Relaxed crystal structures

Pd(NO3)2 (P21/c), relaxed in r2SCAN+rVV10:
{"group": "P2_1/c", "cell": {"a": 4.61, "b": 5.93, "c": 8.138, "beta": 108.53}, "sites": [["Pd", "2a", 0, 0, 0], ["N", "4e", 0.2939, 0.1848, 0.328], ["O", "4e", 0.031, 0.1935, 0.2099], ["O", "4e", 0.3315, 0.1919, 0.9614], ["O", "4e", 0.5015, 0.0684, 0.3171]]}

Zn2GaO2N (Cmc21), relaxed in r2SCAN+rVV10:
{"group": "Cmc2_1", "cell": {"a": 3.195, "b": 16.712, "c": 5.195}, "sites": [["Ga", "4a", 0, 0.7747, 0], ["Zn", "4a", 0, 0.1152, 0.0003], ["Zn", "4a", 0, 0.4438, 0.0113], ["N", "4a", 0, 0.7738, 0.3686], ["O", "4a", 0, 0.1151, 0.3894], ["O", "4a", 0, 0.446, 0.3913]]}
